Relaxed structures from a DFT study of a vacancy of Hf in HfO2 (Pca21)

They can include metastable forms and reference structures, such as a clean host or a free molecule. Learned potentials proposed many of the starting structures, and made any amorphous part.

A periodic cell (Hf47O96, charge -2), relaxed in HSE06:
143
Lattice="-5.245 -10.0681 5.0615 -5.245 5.0341 -10.1229 5.245 -5.0341 -10.1229" pbc="T T T"
Hf -0.155 -1.066 -17.788
O -1.4 -4.827 -16.441
O -1.372 0.232 -16.431
O -0.696 -2.15 -15.899
Hf -2.452 -6.138 -15.161
Hf 0.181 -3.822 -15.188
Hf -2.415 -1.151 -15.183
O -3.861 -5.234 -13.9
O -1.231 -4.821 -13.918
O -3.822 -0.187 -13.91
O -1.193 0.201 -13.91
O -1.941 -7.21 -13.41
O -4.546 -2.868 -13.365
O 0.711 -2.851 -13.371
O -1.921 -2.162 -13.352
O -4.54 -7.931 -12.903
Hf -0.186 -6.205 -12.651
Hf 2.479 -3.881 -12.666
Hf -0.166 -1.163 -12.653
Hf -2.845 -8.917 -12.641
Hf -5.416 -6.246 -12.609
Hf -2.803 -3.85 -12.631
Hf -2.807 1.195 -12.628
O 3.694 -5.019 -11.525
O -1.395 -9.886 -11.376
O -4.026 -5.226 -11.361
O 1.146 -5.171 -11.4
O -1.435 -4.847 -11.386
O -4.038 -0.198 -11.377
O -1.417 0.187 -11.39
O -4.011 -10.294 -11.32
O -0.699 -7.189 -10.841
O -3.332 -2.863 -10.833
O 2.034 -2.855 -10.837
O -5.944 -2.185 -10.846
O -0.688 -2.169 -10.845
O -3.299 2.116 -10.778
O -3.234 -7.967 -10.652
O -5.927 -7.146 -10.717
Hf -2.43 -11.234 -10.092
Hf -5.039 -8.876 -10.119
Hf 0.175 -8.882 -10.131
Hf -2.454 -6.22 -10.092
Hf 2.821 -6.164 -10.109
Hf -5.09 -3.873 -10.108
Hf 0.159 -3.866 -10.126
Hf -2.458 -1.166 -10.123
Hf -5.071 1.18 -10.086
O 1.34 -5.241 -8.873
O -1.226 -4.836 -8.857
O -1.218 0.171 -8.873
O -3.815 -10.271 -8.807
O -1.198 -9.854 -8.836
O -3.851 -5.231 -8.84
O 3.886 -4.889 -8.816
O -6.484 -4.848 -8.849
O -3.834 -0.215 -8.844
O -6.452 0.157 -8.85
O 0.746 -2.835 -8.364
O -1.834 -12.254 -8.267
O 0.715 -7.89 -8.314
O -7.177 -7.196 -8.285
O -1.917 -7.193 -8.259
O 3.373 -7.249 -8.331
O -4.542 -2.877 -8.305
O -7.146 -2.202 -8.325
O -1.918 -2.197 -8.329
O -4.549 2.157 -8.279
O -4.531 -7.921 -8.232
Hf -0.039 -11.274 -7.637
Hf -2.769 -8.921 -7.56
Hf 2.472 -8.857 -7.582
Hf -5.431 -6.215 -7.584
Hf -0.165 -6.207 -7.591
Hf -8.102 -3.938 -7.618
Hf -2.803 -3.869 -7.58
Hf 2.494 -3.904 -7.646
Hf -5.436 -1.194 -7.582
Hf -0.192 -1.195 -7.601
Hf -2.811 1.19 -7.592
O -9.1 -5.375 -6.451
O -1.419 0.164 -6.358
O -4.063 -10.242 -6.297
O 1.231 -10.151 -6.338
O -1.4 -10.133 -6.297
O -4.022 -5.243 -6.315
O 1.234 -5.221 -6.333
O -1.402 -4.858 -6.321
O -6.63 -4.769 -6.314
O -4.054 -0.193 -6.316
O -8.838 -2.638 -5.957
O 0.218 -12.477 -5.918
O 1.927 -7.862 -5.755
O -0.718 -7.258 -5.802
O -5.952 -7.172 -5.784
O 1.929 -2.868 -5.781
O -3.367 -2.849 -5.803
O -6.055 -2.192 -5.778
O -0.715 -2.198 -5.82
O -3.29 -7.939 -5.737
O -3.294 2.151 -5.74
Hf -5.115 -8.851 -5.061
Hf -7.761 -6.15 -5.061
Hf -2.448 -6.208 -5.051
Hf -5.089 -3.869 -5.055
Hf -2.453 -1.177 -5.055
Hf -2.57 -11.209 -4.954
Hf 0.171 -8.9 -5.041
Hf 0.195 -3.845 -5.044
O -3.88 -10.234 -3.795
O -1.25 -9.857 -3.807
O -3.824 -5.207 -3.796
O -6.449 -4.859 -3.802
O -1.194 -4.865 -3.804
O -3.846 -0.205 -3.797
O -1.206 0.192 -3.848
O -9.017 -5.316 -3.694
O -4.529 -7.884 -3.265
O -1.906 -7.195 -3.251
O -1.906 -2.215 -3.313
O -1.915 -12.209 -3.242
O -7.125 -7.25 -3.244
O -4.556 -2.858 -3.248
O 0.703 -2.861 -3.239
Hf -2.782 -8.878 -2.538
Hf -5.43 -6.205 -2.53
Hf -0.164 -6.198 -2.522
Hf -2.788 -3.843 -2.514
Hf -0.167 -1.125 -2.461
O -4.032 -10.27 -1.312
O -1.417 -9.873 -1.258
O -4.035 -5.226 -1.259
O -1.416 -4.866 -1.263
O -3.317 -7.894 -0.782
O -5.952 -7.206 -0.729
O -3.336 -2.85 -0.735
O -0.693 -2.206 -0.716
Hf -5.078 -8.913 -0.057
Hf -2.461 -11.256 -0.003
Hf -2.448 -6.238 0.011
O -3.861 -10.25 1.191
O -3.814 -5.212 1.265
O -4.462 -7.881 1.64

A periodic cell (Hf47O96, charge -4), relaxed in HSE06:
143
Lattice="-5.245 -10.0681 5.0615 -5.245 5.0341 -10.1229 5.245 -5.0341 -10.1229" pbc="T T T"
Hf -0.165 -1.08 -17.794
O -1.413 -4.851 -16.449
O -1.379 0.223 -16.43
O -0.706 -2.161 -15.9
Hf -2.48 -6.239 -15.188
Hf 0.164 -3.845 -15.186
Hf -2.425 -1.162 -15.184
O -3.861 -5.245 -13.91
O -1.218 -4.824 -13.901
O -3.827 -0.186 -13.91
O -1.207 0.199 -13.914
O -1.936 -7.218 -13.373
O -4.544 -2.872 -13.355
O 0.678 -2.863 -13.376
O -1.933 -2.163 -13.359
O -4.55 -7.934 -12.903
Hf -2.855 -8.927 -12.66
Hf -0.193 -6.213 -12.651
Hf -2.806 -3.873 -12.654
Hf -0.165 -1.165 -12.658
Hf -5.431 -6.245 -12.616
Hf 2.452 -3.874 -12.635
Hf -2.804 1.194 -12.626
O 3.684 -5.021 -11.514
O -1.399 -9.878 -11.392
O -4.031 -5.232 -11.366
O 1.135 -5.202 -11.39
O -1.441 -4.852 -11.38
O -4.035 -0.206 -11.381
O -1.404 0.182 -11.396
O -4.027 -10.289 -11.343
O -5.935 -2.181 -10.85
O -0.696 -7.196 -10.818
O -3.328 -2.872 -10.831
O 1.884 -2.876 -10.833
O -0.717 -2.167 -10.847
O -3.288 2.096 -10.762
O -5.939 -7.139 -10.718
O -3.238 -7.974 -10.646
Hf -2.448 -11.233 -10.121
Hf -5.057 -8.872 -10.134
Hf 0.176 -8.908 -10.109
Hf -2.453 -6.222 -10.093
Hf 2.808 -6.173 -10.102
Hf -5.092 -3.874 -10.108
Hf 0.147 -3.861 -10.124
Hf -2.457 -1.171 -10.128
Hf -5.071 1.176 -10.09
O 1.334 -5.246 -8.868
O -1.218 0.182 -8.88
O -3.847 -10.267 -8.844
O -1.217 -9.888 -8.85
O -3.844 -5.228 -8.843
O -6.461 -4.859 -8.85
O 3.875 -4.897 -8.808
O -1.24 -4.836 -8.847
O -3.831 -0.216 -8.844
O -6.438 0.16 -8.85
O -1.941 -12.252 -8.336
O -4.565 -7.905 -8.259
O 0.693 -7.893 -8.291
O 3.356 -7.266 -8.325
O -7.187 -7.19 -8.269
O -4.527 -2.874 -8.301
O 0.704 -2.873 -8.313
O -7.117 -2.203 -8.347
O -1.911 -2.177 -8.323
O -4.554 2.151 -8.282
O -1.918 -7.172 -8.248
Hf -2.798 -8.892 -7.6
Hf 2.458 -8.893 -7.582
Hf -5.43 -6.2 -7.573
Hf -0.161 -6.195 -7.579
Hf -2.787 -3.861 -7.586
Hf 2.485 -3.889 -7.635
Hf -5.417 -1.189 -7.576
Hf -0.158 -1.17 -7.618
Hf -2.805 1.19 -7.592
Hf -0.197 -11.309 -7.507
Hf -8.107 -3.857 -7.512
O -9.085 -5.419 -6.44
O -1.399 0.183 -6.356
O -4.028 -10.25 -6.334
O 1.198 -10.209 -6.33
O -1.417 -9.764 -6.321
O -4 -5.226 -6.322
O 1.244 -5.211 -6.327
O -6.581 -4.786 -6.315
O -1.386 -4.823 -6.319
O -4.026 -0.183 -6.321
O -8.492 -2.754 -5.912
O -0.794 -12.134 -5.842
O -3.324 -7.881 -5.767
O 1.921 -7.88 -5.762
O -5.953 -7.192 -5.776
O -3.307 -2.859 -5.788
O -0.685 -2.164 -5.8
O -3.315 2.156 -5.762
O -0.674 -7.159 -5.739
O 1.938 -2.864 -5.745
O -5.886 -2.131 -5.737
Hf -2.391 -11.28 -5.069
Hf -5.071 -8.883 -5.068
Hf 0.155 -8.895 -5.062
Hf -7.741 -6.158 -5.066
Hf -2.437 -6.198 -5.055
Hf -5.066 -3.857 -5.058
Hf -2.433 -1.165 -5.055
Hf 0.196 -3.831 -5.04
O -3.864 -10.246 -3.806
O -1.231 -9.861 -3.799
O -3.815 -5.204 -3.794
O -6.442 -4.856 -3.81
O -1.196 -4.851 -3.792
O -3.837 -0.2 -3.792
O -1.214 0.205 -3.836
O -9.022 -5.334 -3.701
O -4.527 -7.884 -3.267
O -1.902 -2.207 -3.303
O -1.954 -12.194 -3.189
O -7.131 -7.236 -3.227
O -1.915 -7.202 -3.249
O -4.545 -2.863 -3.231
O 0.698 -2.862 -3.218
Hf -2.792 -8.91 -2.555
Hf -5.426 -6.205 -2.534
Hf -0.17 -6.21 -2.527
Hf -2.784 -3.84 -2.51
Hf -0.16 -1.111 -2.459
O -4.024 -10.257 -1.296
O -1.418 -9.861 -1.254
O -4.038 -5.228 -1.266
O -1.415 -4.864 -1.259
O -3.324 -7.891 -0.76
O -5.953 -7.201 -0.733
O -3.333 -2.861 -0.723
O -0.691 -2.205 -0.706
Hf -2.466 -11.226 0.026
Hf -5.069 -8.893 -0.021
Hf -2.45 -6.23 0.021
O -3.876 -10.229 1.214
O -3.793 -5.186 1.25
O -4.527 -7.862 1.735

A periodic cell (Hf47O96, charge -2), relaxed in DD-r2SCAN (21.2% exact exchange):
143
Lattice="-5.2256 -10.0338 5.043 -5.2256 5.0169 -10.086 5.2256 -5.0169 -10.086" pbc="T T T"
Hf -0.152 -1.057 -17.728
O -1.386 -4.805 -16.384
O -1.359 0.236 -16.376
O -3.299 -2.827 -15.808
O -0.686 -2.135 -15.831
Hf -2.444 -6.115 -15.11
Hf 0.181 -3.81 -15.134
Hf -2.405 -1.145 -15.13
O -3.855 -5.227 -13.851
O -1.234 -4.799 -13.869
O -3.815 -0.193 -13.863
O -1.195 0.209 -13.865
O -1.944 -7.179 -13.349
O -4.534 -2.867 -13.305
O 0.703 -2.847 -13.312
O -1.919 -2.146 -13.293
O -4.541 -7.927 -12.815
Hf -2.828 -8.89 -12.595
Hf -5.392 -6.225 -12.561
Hf -0.183 -6.182 -12.606
Hf 2.471 -3.868 -12.621
Hf -2.791 -3.839 -12.587
Hf -0.164 -1.155 -12.61
Hf -2.794 1.189 -12.586
O 3.688 -4.994 -11.484
O 1.151 -5.159 -11.359
O -1.401 0.193 -11.352
O -3.984 -10.268 -11.283
O -1.38 -9.845 -11.338
O -4 -5.215 -11.322
O -1.42 -4.823 -11.347
O -4.013 -0.202 -11.339
O -0.688 -7.157 -10.791
O -3.313 -2.86 -10.784
O 2.031 -2.853 -10.786
O -5.914 -2.17 -10.795
O -0.678 -2.152 -10.795
O -5.897 -7.108 -10.657
O -3.278 2.104 -10.731
O -3.208 -7.949 -10.598
Hf -2.421 -11.194 -10.057
Hf 0.178 -8.853 -10.095
Hf -5.018 -8.845 -10.091
Hf -2.443 -6.196 -10.056
Hf 2.812 -6.138 -10.075
Hf -5.07 -3.862 -10.073
Hf 0.161 -3.853 -10.091
Hf -2.447 -1.16 -10.089
Hf -5.051 1.176 -10.053
O -3.807 -10.239 -8.781
O -1.197 -9.816 -8.805
O -3.842 -5.217 -8.81
O 1.333 -5.227 -8.843
O 3.873 -4.862 -8.792
O -6.468 -4.823 -8.819
O -1.226 -4.813 -8.827
O -3.826 -0.219 -8.814
O -6.434 0.165 -8.819
O -1.219 0.178 -8.843
O 0.708 -7.869 -8.273
O 3.355 -7.211 -8.288
O -4.53 -2.873 -8.265
O 0.738 -2.832 -8.322
O -7.128 -2.184 -8.281
O -1.916 -2.181 -8.29
O -1.834 -12.203 -8.226
O -4.519 -7.899 -8.192
O -7.157 -7.161 -8.241
O -1.914 -7.159 -8.217
O -4.536 2.148 -8.241
Hf -0.041 -11.234 -7.608
Hf 2.467 -8.827 -7.558
Hf -5.41 -6.191 -7.559
Hf -0.162 -6.182 -7.564
Hf -8.074 -3.922 -7.588
Hf -2.79 -3.857 -7.554
Hf 2.487 -3.889 -7.619
Hf -5.414 -1.186 -7.556
Hf -0.189 -1.187 -7.576
Hf -2.798 1.185 -7.566
Hf -2.758 -8.89 -7.536
O -9.064 -5.359 -6.427
O -4.036 -10.213 -6.279
O -1.384 -10.087 -6.274
O 1.236 -10.124 -6.317
O -3.999 -5.229 -6.295
O 1.238 -5.207 -6.312
O -1.388 -4.833 -6.299
O -6.6 -4.747 -6.293
O -4.03 -0.198 -6.295
O -1.405 0.171 -6.338
O 0.204 -12.429 -5.879
O -8.811 -2.637 -5.917
O -0.707 -7.223 -5.77
O -5.921 -7.139 -5.752
O -3.348 -2.845 -5.773
O -0.705 -2.181 -5.79
O -3.27 -7.919 -5.706
O 1.931 -2.864 -5.748
O -6.027 -2.179 -5.746
O -3.274 2.136 -5.708
Hf 0.17 -8.873 -5.025
Hf -5.093 -8.823 -5.046
Hf -2.437 -6.185 -5.035
Hf -7.73 -6.129 -5.043
Hf -5.069 -3.857 -5.038
Hf 0.194 -3.833 -5.027
Hf -2.443 -1.169 -5.04
Hf -2.553 -11.17 -4.94
O -3.868 -10.205 -3.786
O -1.249 -9.818 -3.794
O -3.814 -5.194 -3.784
O -6.428 -4.837 -3.789
O -1.195 -4.842 -3.79
O -3.838 -0.209 -3.785
O -1.209 0.2 -3.838
O -8.986 -5.293 -3.689
O -1.903 -2.199 -3.294
O -1.912 -12.159 -3.217
O -4.517 -7.866 -3.242
O -7.103 -7.216 -3.22
O -1.903 -7.163 -3.229
O -4.544 -2.855 -3.226
O 0.696 -2.857 -3.218
Hf -2.769 -8.85 -2.531
Hf -5.405 -6.182 -2.522
Hf -0.161 -6.176 -2.514
Hf -2.774 -3.831 -2.507
Hf -0.166 -1.118 -2.455
O -4.007 -10.24 -1.309
O -1.401 -9.834 -1.257
O -4.009 -5.213 -1.256
O -1.4 -4.843 -1.26
O -3.297 -7.875 -0.768
O -5.922 -7.172 -0.716
O -3.315 -2.846 -0.723
O -0.684 -2.192 -0.705
Hf -5.058 -8.883 -0.059
Hf -2.453 -11.213 -0.003
Hf -2.438 -6.213 0.009
O -3.855 -10.219 1.188
O -3.804 -5.196 1.257
O -4.453 -7.859 1.645

A periodic cell (Hf47O96, charge -4), relaxed in DD-r2SCAN (21.2% exact exchange):
143
Lattice="-5.2256 -10.0338 5.043 -5.2256 5.0169 -10.086 5.2256 -5.0169 -10.086" pbc="T T T"
Hf -0.166 -1.072 -17.735
O -1.402 -4.831 -16.393
O -1.369 0.225 -16.378
O -0.699 -2.149 -15.833
Hf -2.476 -6.219 -15.136
Hf 0.159 -3.836 -15.134
Hf -2.419 -1.157 -15.133
O -3.859 -5.24 -13.86
O -1.225 -4.805 -13.855
O -3.823 -0.194 -13.864
O -1.213 0.205 -13.871
O -1.943 -7.188 -13.312
O -4.536 -2.873 -13.296
O 0.667 -2.862 -13.318
O -1.935 -2.15 -13.301
O -4.557 -7.933 -12.813
Hf -2.843 -8.903 -12.616
Hf -5.412 -6.225 -12.571
Hf -0.194 -6.191 -12.609
Hf -2.797 -3.864 -12.61
Hf 2.442 -3.863 -12.593
Hf -0.166 -1.16 -12.617
Hf -2.795 1.186 -12.585
O 3.675 -4.998 -11.475
O -1.388 -9.841 -11.356
O 1.136 -5.192 -11.352
O -1.393 0.186 -11.36
O -4.003 -10.266 -11.308
O -4.01 -5.223 -11.328
O -1.43 -4.831 -11.342
O -4.015 -0.212 -11.345
O -0.689 -7.165 -10.769
O -3.313 -2.871 -10.782
O 1.882 -2.875 -10.784
O -5.911 -2.168 -10.8
O -0.71 -2.153 -10.798
O -5.914 -7.103 -10.66
O -3.271 2.081 -10.715
O -3.216 -7.959 -10.591
Hf -2.442 -11.196 -10.087
Hf 0.173 -8.88 -10.075
Hf -5.04 -8.842 -10.109
Hf -2.446 -6.2 -10.059
Hf 2.796 -6.149 -10.071
Hf -5.076 -3.865 -10.074
Hf 0.145 -3.851 -10.091
Hf -2.451 -1.167 -10.095
Hf -5.055 1.169 -10.058
O -1.224 0.187 -8.852
O -3.845 -10.238 -8.819
O -1.222 -9.85 -8.823
O -3.841 -5.217 -8.815
O 1.322 -5.234 -8.839
O 3.857 -4.872 -8.786
O -6.452 -4.834 -8.82
O -1.244 -4.816 -8.819
O -3.828 -0.221 -8.816
O -6.425 0.167 -8.821
O -1.942 -12.202 -8.294
O 0.682 -7.875 -8.252
O 3.334 -7.23 -8.284
O -4.52 -2.872 -8.262
O 0.693 -2.872 -8.274
O -7.101 -2.188 -8.305
O -1.913 -2.164 -8.284
O -4.558 -7.888 -8.221
O -7.171 -7.158 -8.229
O -1.919 -7.141 -8.207
O -4.545 2.139 -8.245
Hf -2.79 -8.865 -7.579
Hf 2.448 -8.865 -7.558
Hf -5.414 -6.179 -7.551
Hf -0.161 -6.173 -7.554
Hf -2.78 -3.852 -7.561
Hf 2.474 -3.876 -7.611
Hf -5.4 -1.184 -7.551
Hf -0.16 -1.166 -7.594
Hf -2.796 1.182 -7.569
Hf -0.196 -11.269 -7.482
Hf -8.08 -3.847 -7.486
O -9.051 -5.408 -6.42
O -4.006 -10.223 -6.316
O 1.202 -10.182 -6.307
O -1.405 -9.728 -6.306
O -3.981 -5.216 -6.303
O 1.245 -5.2 -6.308
O -6.554 -4.768 -6.297
O -1.376 -4.802 -6.299
O -4.006 -0.19 -6.303
O -1.389 0.186 -6.338
O -8.458 -2.762 -5.874
O -0.779 -12.084 -5.808
O -3.293 -2.858 -5.758
O -0.68 -2.151 -5.771
O -3.307 -7.864 -5.738
O 1.918 -7.862 -5.731
O -5.926 -7.162 -5.747
O -0.667 -7.13 -5.707
O 1.934 -2.862 -5.715
O -5.862 -2.118 -5.705
O -3.298 2.137 -5.731
Hf -2.385 -11.24 -5.055
Hf -5.055 -8.857 -5.055
Hf 0.152 -8.869 -5.046
Hf -2.431 -6.178 -5.04
Hf -7.713 -6.139 -5.05
Hf -5.051 -3.847 -5.043
Hf 0.191 -3.822 -5.025
Hf -2.428 -1.159 -5.041
O -3.859 -10.219 -3.798
O -1.237 -9.823 -3.791
O -3.81 -5.194 -3.783
O -6.426 -4.836 -3.799
O -1.202 -4.831 -3.781
O -3.835 -0.207 -3.782
O -1.222 0.211 -3.827
O -8.996 -5.314 -3.698
O -1.903 -2.193 -3.285
O -1.957 -12.145 -3.167
O -4.519 -7.867 -3.247
O -7.113 -7.204 -3.205
O -1.916 -7.172 -3.229
O -4.538 -2.863 -3.21
O 0.687 -2.861 -3.198
Hf -2.783 -8.884 -2.55
Hf -5.405 -6.183 -2.529
Hf -0.172 -6.189 -2.521
Hf -2.775 -3.83 -2.504
Hf -0.163 -1.107 -2.455
O -4.004 -10.23 -1.295
O -1.406 -9.825 -1.256
O -4.017 -5.218 -1.263
O -1.404 -4.844 -1.258
O -3.307 -7.873 -0.749
O -5.927 -7.171 -0.722
O -3.317 -2.859 -0.712
O -0.687 -2.193 -0.696
Hf -2.462 -11.186 0.024
Hf -5.054 -8.866 -0.026
Hf -2.446 -6.208 0.019
O -3.874 -10.202 1.207
O -3.792 -5.177 1.246
O -4.518 -7.843 1.735

A periodic cell (Hf47O96, charge -2), relaxed in r2SCAN:
143
Lattice="-5.2462 -10.0603 5.0588 -5.2462 5.0301 -10.1176 5.2462 -5.0301 -10.1176" pbc="T T T"
Hf -0.153 -1.059 -17.785
O -1.396 -4.814 -16.433
O -1.367 0.238 -16.427
O -3.31 -2.833 -15.857
O -0.687 -2.141 -15.878
Hf -2.453 -6.13 -15.157
Hf 0.182 -3.819 -15.182
Hf -2.414 -1.148 -15.179
O -3.865 -5.241 -13.89
O -1.233 -4.81 -13.91
O -3.825 -0.195 -13.903
O -1.195 0.211 -13.906
O -1.95 -7.198 -13.39
O 0.705 -2.855 -13.351
O -4.553 -2.873 -13.346
O -1.928 -2.152 -13.334
O -4.553 -7.939 -12.876
Hf 2.483 -3.876 -12.662
Hf -0.164 -1.159 -12.651
Hf -2.841 -8.911 -12.639
Hf -5.414 -6.239 -12.604
Hf -0.184 -6.198 -12.647
Hf -2.803 -3.848 -12.628
Hf -2.806 1.192 -12.627
O 3.703 -5.004 -11.517
O -1.391 -9.869 -11.371
O -4.021 -5.23 -11.354
O 1.153 -5.175 -11.391
O -1.429 -4.834 -11.38
O -4.033 -0.204 -11.371
O -1.412 0.195 -11.385
O -4.005 -10.294 -11.319
O -0.689 -7.177 -10.824
O -3.323 -2.866 -10.817
O 2.044 -2.86 -10.82
O -5.935 -2.176 -10.828
O -0.678 -2.159 -10.828
O -3.29 2.112 -10.765
O -5.919 -7.132 -10.696
O -3.225 -7.965 -10.637
Hf -2.428 -11.223 -10.091
Hf -5.037 -8.87 -10.122
Hf 0.178 -8.877 -10.128
Hf -2.452 -6.212 -10.09
Hf 2.823 -6.154 -10.108
Hf -5.089 -3.872 -10.106
Hf 0.162 -3.863 -10.124
Hf -2.456 -1.162 -10.122
Hf -5.07 1.18 -10.086
O 1.343 -5.243 -8.868
O -1.226 -4.824 -8.852
O -1.219 0.18 -8.868
O -3.817 -10.267 -8.806
O -1.198 -9.84 -8.83
O -3.852 -5.233 -8.835
O 3.895 -4.871 -8.821
O -6.488 -4.835 -8.845
O -3.837 -0.221 -8.839
O -6.455 0.168 -8.845
O -1.842 -12.237 -8.253
O 0.709 -7.888 -8.299
O -7.185 -7.182 -8.269
O 3.366 -7.23 -8.311
O -4.55 -2.879 -8.29
O 0.739 -2.84 -8.347
O -7.157 -2.192 -8.307
O -1.925 -2.188 -8.315
O -4.556 2.155 -8.267
O -4.536 -7.919 -8.218
O -1.923 -7.18 -8.243
Hf -0.039 -11.267 -7.631
Hf -2.767 -8.915 -7.56
Hf 2.475 -8.851 -7.583
Hf -5.431 -6.208 -7.585
Hf -0.163 -6.199 -7.59
Hf -8.106 -3.936 -7.617
Hf -2.803 -3.867 -7.579
Hf 2.496 -3.902 -7.646
Hf -5.437 -1.189 -7.582
Hf -0.191 -1.192 -7.602
Hf -2.811 1.188 -7.591
O -9.106 -5.373 -6.445
O -1.416 0.172 -6.355
O -4.057 -10.241 -6.297
O 1.237 -10.15 -6.334
O -1.394 -10.114 -6.293
O -4.02 -5.245 -6.311
O 1.239 -5.223 -6.329
O -6.631 -4.757 -6.311
O -1.398 -4.844 -6.317
O -4.052 -0.2 -6.311
O 0.19 -12.467 -5.897
O -8.84 -2.646 -5.936
O -5.944 -7.159 -5.77
O -0.708 -7.243 -5.788
O -3.36 -2.852 -5.79
O 1.94 -2.872 -5.765
O -6.052 -2.186 -5.763
O -0.706 -2.188 -5.807
O -3.281 -7.938 -5.723
O -3.286 2.144 -5.727
Hf -5.113 -8.846 -5.065
Hf -2.447 -6.201 -5.052
Hf -7.76 -6.142 -5.063
Hf -5.089 -3.867 -5.056
Hf -2.453 -1.172 -5.056
Hf -2.562 -11.2 -4.956
Hf 0.171 -8.895 -5.042
Hf 0.195 -3.842 -5.045
O -3.88 -10.233 -3.796
O -1.249 -9.842 -3.804
O -3.825 -5.209 -3.793
O -1.196 -4.854 -3.801
O -6.451 -4.849 -3.8
O -3.848 -0.211 -3.793
O -1.208 0.201 -3.847
O -9.022 -5.307 -3.703
O -4.537 -7.886 -3.253
O -1.913 -2.206 -3.303
O -1.92 -12.194 -3.228
O -7.134 -7.235 -3.229
O -1.913 -7.182 -3.238
O -4.563 -2.862 -3.235
O 0.696 -2.864 -3.227
Hf -2.78 -8.872 -2.541
Hf -5.428 -6.198 -2.532
Hf -0.162 -6.191 -2.524
Hf -2.786 -3.841 -2.516
Hf -0.166 -1.12 -2.465
O -4.027 -10.27 -1.313
O -1.411 -9.858 -1.259
O -4.031 -5.23 -1.257
O -1.41 -4.853 -1.262
O -3.308 -7.896 -0.77
O -5.944 -7.193 -0.719
O -3.326 -2.853 -0.724
O -0.685 -2.196 -0.705
Hf -5.078 -8.908 -0.064
Hf -2.46 -11.244 -0.008
Hf -2.447 -6.23 0.007
O -3.865 -10.251 1.19
O -3.815 -5.213 1.264
O -4.472 -7.884 1.649

A periodic cell (Hf47O96, charge -4), relaxed in r2SCAN:
143
Lattice="-5.2462 -10.0603 5.0588 -5.2462 5.0301 -10.1176 5.2462 -5.0301 -10.1176" pbc="T T T"
Hf -0.168 -1.075 -17.794
O -1.413 -4.843 -16.441
O -1.378 0.227 -16.428
O -0.701 -2.156 -15.882
Hf -2.486 -6.237 -15.184
Hf 0.16 -3.846 -15.183
Hf -2.428 -1.161 -15.182
O -3.87 -5.254 -13.902
O -1.225 -4.816 -13.896
O -3.834 -0.196 -13.905
O -1.213 0.206 -13.912
O -1.949 -7.208 -13.355
O 0.668 -2.869 -13.359
O -4.556 -2.879 -13.337
O -1.944 -2.157 -13.342
O -4.567 -7.944 -12.879
Hf -2.857 -8.925 -12.66
Hf -2.808 -3.874 -12.652
Hf -0.168 -1.163 -12.658
Hf -5.434 -6.24 -12.613
Hf -0.196 -6.208 -12.65
Hf 2.451 -3.874 -12.635
Hf -2.807 1.189 -12.626
O 3.69 -5.007 -11.507
O -1.399 -9.863 -11.39
O -4.03 -5.238 -11.36
O 1.138 -5.208 -11.385
O -1.439 -4.841 -11.375
O -4.035 -0.214 -11.377
O -1.403 0.188 -11.394
O -4.025 -10.292 -11.344
O -0.691 -7.186 -10.803
O -3.324 -2.877 -10.815
O 1.893 -2.884 -10.817
O -5.932 -2.174 -10.833
O -0.711 -2.159 -10.831
O -5.937 -7.127 -10.7
O -3.283 2.088 -10.748
O -3.235 -7.974 -10.631
Hf -2.451 -11.225 -10.122
Hf -5.06 -8.867 -10.138
Hf 0.174 -8.904 -10.108
Hf -2.455 -6.216 -10.092
Hf 2.806 -6.165 -10.104
Hf -5.095 -3.875 -10.107
Hf 0.146 -3.861 -10.124
Hf -2.46 -1.169 -10.128
Hf -5.074 1.173 -10.091
O 1.332 -5.251 -8.865
O -1.225 0.19 -8.877
O -3.855 -10.267 -8.845
O -1.223 -9.875 -8.848
O -3.851 -5.232 -8.839
O 3.879 -4.88 -8.815
O -6.471 -4.846 -8.846
O -1.244 -4.828 -8.844
O -3.839 -0.224 -8.841
O -6.446 0.169 -8.846
O -1.953 -12.235 -8.32
O 0.683 -7.895 -8.277
O -7.199 -7.179 -8.255
O 3.345 -7.249 -8.308
O -4.54 -2.88 -8.287
O 0.695 -2.878 -8.3
O -7.132 -2.194 -8.33
O -1.922 -2.17 -8.309
O -4.564 2.146 -8.271
O -4.576 -7.907 -8.246
O -1.928 -7.162 -8.234
Hf -2.801 -8.89 -7.604
Hf 2.457 -8.889 -7.583
Hf -5.434 -6.195 -7.575
Hf -0.163 -6.19 -7.579
Hf -2.791 -3.861 -7.587
Hf 2.483 -3.888 -7.637
Hf -5.422 -1.187 -7.576
Hf -0.161 -1.169 -7.621
Hf -2.809 1.186 -7.594
Hf -0.199 -11.301 -7.508
Hf -8.113 -3.857 -7.512
O -9.092 -5.422 -6.436
O -1.399 0.189 -6.356
O -4.025 -10.253 -6.334
O 1.201 -10.211 -6.326
O -1.416 -9.753 -6.322
O -4.001 -5.231 -6.32
O 1.246 -5.215 -6.326
O -6.584 -4.779 -6.315
O -1.386 -4.813 -6.316
O -4.027 -0.192 -6.319
O -8.494 -2.772 -5.891
O -0.78 -12.122 -5.827
O -3.319 -7.884 -5.755
O -5.948 -7.182 -5.764
O -3.304 -2.864 -5.776
O -0.68 -2.157 -5.788
O 1.926 -7.883 -5.747
O -0.668 -7.15 -5.725
O 1.943 -2.869 -5.732
O -5.886 -2.127 -5.725
O -3.311 2.145 -5.749
Hf -2.391 -11.272 -5.072
Hf -5.074 -8.881 -5.073
Hf 0.153 -8.893 -5.064
Hf -7.743 -6.153 -5.069
Hf -2.44 -6.194 -5.057
Hf -5.07 -3.857 -5.061
Hf -2.437 -1.163 -5.059
Hf 0.193 -3.831 -5.043
O -3.87 -10.247 -3.808
O -1.237 -9.848 -3.8
O -3.821 -5.209 -3.792
O -6.449 -4.847 -3.81
O -1.202 -4.842 -3.79
O -3.845 -0.21 -3.79
O -1.222 0.213 -3.836
O -9.032 -5.328 -3.712
O -4.539 -7.887 -3.256
O -1.912 -2.199 -3.294
O -1.962 -12.181 -3.181
O -7.144 -7.223 -3.213
O -1.926 -7.192 -3.238
O -4.557 -2.87 -3.22
O 0.688 -2.867 -3.207
Hf -2.795 -8.908 -2.561
Hf -5.428 -6.199 -2.539
Hf -0.173 -6.205 -2.531
Hf -2.787 -3.839 -2.514
Hf -0.164 -1.108 -2.464
O -4.024 -10.259 -1.298
O -1.416 -9.849 -1.257
O -4.038 -5.234 -1.265
O -1.415 -4.855 -1.259
O -3.319 -7.894 -0.75
O -5.949 -7.19 -0.723
O -3.328 -2.865 -0.714
O -0.688 -2.197 -0.696
Hf -2.47 -11.215 0.021
Hf -5.073 -8.89 -0.029
Hf -2.455 -6.224 0.017
O -3.884 -10.231 1.213
O -3.802 -5.192 1.252
O -4.538 -7.865 1.743
